Relaxed crystal structures

CsCuMnF6 (P-1), relaxed in r2SCAN+U:
{"group": "P-1", "cell": {"a": 7.071, "b": 7.297, "c": 7.356, "alpha": 62.11, "beta": 62.28, "gamma": 61.98}, "sites": [["Cs", "2i", 0.3794, 0.3678, 0.364], ["Cu", "1a", 0, 0, 0], ["Cu", "1d", 0.5, 0, 0], ["Mn", "1b", 0, 0, 0.5], ["Mn", "1c", 0, 0.5, 0], ["F", "2i", 0.0287, 0.0959, 0.6791], ["F", "2i", 0.0694, 0.6663, 0.7034], ["F", "2i", 0.085, 0.6675, 0.0564], ["F", "2i", 0.3042, 0.9418, 0.358], ["F", "2i", 0.3089, 0.9527, 0.9118], ["F", "2i", 0.3383, 0.3019, 0.9371]]}

Cs2CuMnF6 (I4/mmm), relaxed in r2SCAN+U:
{"group": "I4/mmm", "cell": {"a": 5.841, "c": 9.622}, "sites": [["Cs", "4d", 0, 0.5, 0.25], ["Mn", "2a", 0, 0, 0], ["Cu", "2b", 0, 0, 0.5], ["F", "4e", 0, 0, 0.2073], ["F", "8h", 0.2663, 0.2663, 0]]}

CsCuMnF5 (Imma), relaxed in r2SCAN+U:
{"group": "Imma", "cell": {"a": 6.473, "b": 7.668, "c": 10.567}, "sites": [["Cs", "4e", 0, 0.25, 0.6158], ["Cu", "4c", 0.25, 0.25, 0.25], ["Mn", "4a", 0, 0, 0], ["F", "4e", 0, 0.25, 0.9194], ["F", "16j", 0.2336, 0.0772, 0.1244]]}

Cs2CuMnF6 (P42/mnm), relaxed in r2SCAN+U:
{"group": "P4_2/mnm", "cell": {"a": 6.202, "c": 8.281}, "sites": [["Cs", "4d", 0, 0.5, 0.25], ["Mn", "2a", 0, 0, 0], ["Cu", "2b", 0, 0, 0.5], ["F", "4e", 0, 0, 0.2626], ["F", "4f", 0.2253, 0.2253, 0], ["F", "4g", 0.2743, 0.7257, 0]]}

CuMnF4 (P2/c), relaxed in r2SCAN+U:
{"group": "P2/c", "cell": {"a": 5.58, "b": 5.544, "c": 5.812, "beta": 116.97}, "sites": [["Mn", "2e", 0, 0.1402, 0.25], ["Cu", "2f", 0.5, 0.632, 0.25], ["F", "4g", 0.2221, 0.1238, 0.6659], ["F", "4g", 0.7229, 0.6077, 0.7144]]}

Cs2CuMnF6 (I4/mmm), relaxed in r2SCAN+U:
{"group": "I4/mmm", "cell": {"a": 5.897, "c": 9.459}, "sites": [["Cs", "4d", 0, 0.5, 0.25], ["Mn", "2a", 0, 0, 0], ["Cu", "2b", 0, 0, 0.5], ["F", "4e", 0, 0, 0.2133], ["F", "8h", 0.2702, 0.2702, 0]]}
